Relaxed structures: TaCoSn

In TaCoSn, one Sn atom in 8 was replaced by Al, P or Pb. All runs used one cell of 24 atoms, in which the atoms and the lattice relaxed.

TaCoSn (F-43m), relaxed in r2SCAN (VASP):
{"group": "F-43m", "cell": {"a": 5.922}, "sites": [["Co", "4d", 0.25, 0.25, 0.75], ["Sn", "4b", 0, 0, 0.5], ["Ta", "4a", 0, 0, 0]]}

TaCoSn (F-43m), relaxed in optPBE-vdW (VASP):
{"group": "F-43m", "cell": {"a": 5.975}, "sites": [["Co", "4d", 0.25, 0.25, 0.75], ["Sn", "4b", 0, 0, 0.5], ["Ta", "4a", 0, 0, 0]]}

Al substituting for Sn in TaCoSn (F-43m), 1 in 8, spin-polarized, relaxed in r2SCAN (VASP):
{"group": "F-43m", "cell": {"a": 11.802}, "sites": [["Al", "4d", 0.25, 0.25, 0.75], ["Co", "16e", 0.1245, 0.1245, 0.1245], ["Co", "16e", 0.1271, 0.1271, 0.6271], ["Sn", "4c", 0.25, 0.25, 0.25], ["Sn", "24f", 0, 0, 0.25], ["Ta", "4a", 0, 0, 0], ["Ta", "4b", 0, 0, 0.5], ["Ta", "24g", 0.0042, 0.25, 0.75]]}

Al substituting for Sn in TaCoSn (F-43m), 1 in 8, spin-polarized, relaxed in PBEsol (Quantum ESPRESSO):
{"group": "F-43m", "cell": {"a": 11.737}, "sites": [["Al", "4d", 0.25, 0.25, 0.75], ["Co", "16e", 0.1245, 0.1245, 0.1245], ["Co", "16e", 0.1269, 0.1269, 0.6269], ["Sn", "4c", 0.25, 0.25, 0.25], ["Sn", "24f", 0, 0, 0.2501], ["Ta", "4a", 0, 0, 0], ["Ta", "4b", 0, 0, 0.5], ["Ta", "24g", 0.0037, 0.25, 0.75]]}

Al substituting for Sn in TaCoSn (F-43m), 1 in 8, spin-polarized, relaxed in optPBE-vdW (VASP):
{"group": "F-43m", "cell": {"a": 11.905}, "sites": [["Al", "4d", 0.25, 0.25, 0.75], ["Co", "16e", 0.1244, 0.1244, 0.1244], ["Co", "16e", 0.1273, 0.1273, 0.6273], ["Sn", "4c", 0.25, 0.25, 0.25], ["Sn", "24f", 0, 0, 0.2501], ["Ta", "4a", 0, 0, 0], ["Ta", "4b", 0, 0, 0.5], ["Ta", "24g", 0.004, 0.25, 0.75]]}

P substituting for Sn in TaCoSn (F-43m), 1 in 8, spin-polarized, relaxed in r2SCAN (VASP):
{"group": "F-43m", "cell": {"a": 11.754}, "sites": [["Co", "16e", 0.1248, 0.1248, 0.1248], ["Co", "16e", 0.1315, 0.1315, 0.6315], ["P", "4d", 0.25, 0.25, 0.75], ["Sn", "4c", 0.25, 0.25, 0.25], ["Sn", "24f", 0, 0, 0.2505], ["Ta", "4a", 0, 0, 0], ["Ta", "4b", 0, 0, 0.5], ["Ta", "24g", 0.0037, 0.25, 0.75]]}

P substituting for Sn in TaCoSn (F-43m), 1 in 8, spin-polarized, relaxed in PBEsol (Quantum ESPRESSO):
{"group": "F-43m", "cell": {"a": 11.689}, "sites": [["Co", "16e", 0.1248, 0.1248, 0.1248], ["Co", "16e", 0.1316, 0.1316, 0.6316], ["P", "4d", 0.25, 0.25, 0.75], ["Sn", "4c", 0.25, 0.25, 0.25], ["Sn", "24f", 0, 0, 0.2507], ["Ta", "4a", 0, 0, 0], ["Ta", "4b", 0, 0, 0.5], ["Ta", "24g", 0.0037, 0.25, 0.75]]}

P substituting for Sn in TaCoSn (F-43m), 1 in 8, spin-polarized, relaxed in optPBE-vdW (VASP):
{"group": "F-43m", "cell": {"a": 11.86}, "sites": [["Co", "16e", 0.1248, 0.1248, 0.1248], ["Co", "16e", 0.1314, 0.1314, 0.6314], ["P", "4d", 0.25, 0.25, 0.75], ["Sn", "4c", 0.25, 0.25, 0.25], ["Sn", "24f", 0, 0, 0.2507], ["Ta", "4a", 0, 0, 0], ["Ta", "4b", 0, 0, 0.5], ["Ta", "24g", 0.0036, 0.25, 0.75]]}

Pb substituting for Sn in TaCoSn (F-43m), 1 in 8, relaxed in r2SCAN (VASP):
{"group": "F-43m", "cell": {"a": 11.866}, "sites": [["Co", "16e", 0.1235, 0.1235, 0.6235], ["Co", "16e", 0.1252, 0.1252, 0.1252], ["Pb", "4d", 0.25, 0.25, 0.75], ["Sn", "4c", 0.25, 0.25, 0.25], ["Sn", "24f", 0, 0, 0.2499], ["Ta", "4a", 0, 0, 0], ["Ta", "4b", 0, 0, 0.5], ["Ta", "24g", 0.0012, 0.25, 0.25]]}

Pb substituting for Sn in TaCoSn (F-43m), 1 in 8, relaxed in PBEsol (Quantum ESPRESSO):
{"group": "F-43m", "cell": {"a": 11.799}, "sites": [["Co", "16e", 0.1236, 0.1236, 0.6236], ["Co", "16e", 0.1252, 0.1252, 0.1252], ["Pb", "4d", 0.25, 0.25, 0.75], ["Sn", "4c", 0.25, 0.25, 0.25], ["Sn", "24f", 0, 0, 0.2499], ["Ta", "4a", 0, 0, 0], ["Ta", "4b", 0, 0, 0.5], ["Ta", "24g", 0.0011, 0.25, 0.25]]}

Pb substituting for Sn in TaCoSn (F-43m), 1 in 8, relaxed in optPBE-vdW (VASP):
{"group": "F-43m", "cell": {"a": 11.973}, "sites": [["Co", "16e", 0.1235, 0.1235, 0.6235], ["Co", "16e", 0.1252, 0.1252, 0.1252], ["Pb", "4d", 0.25, 0.25, 0.75], ["Sn", "4c", 0.25, 0.25, 0.25], ["Sn", "24f", 0, 0, 0.2499], ["Ta", "4a", 0, 0, 0], ["Ta", "4b", 0, 0, 0.5], ["Ta", "24g", 0.0013, 0.25, 0.25]]}

Pb substituting for Sn in TaCoSn (F-43m), 1 in 8, relaxed in LDA (VASP):
{"group": "F-43m", "cell": {"a": 11.72}, "sites": [["Co", "16e", 0.1236, 0.1236, 0.6236], ["Co", "16e", 0.1252, 0.1252, 0.1252], ["Pb", "4d", 0.25, 0.25, 0.75], ["Sn", "4c", 0.25, 0.25, 0.25], ["Sn", "24f", 0, 0, 0.2499], ["Ta", "4a", 0, 0, 0], ["Ta", "4b", 0, 0, 0.5], ["Ta", "24g", 0.0011, 0.25, 0.25]]}
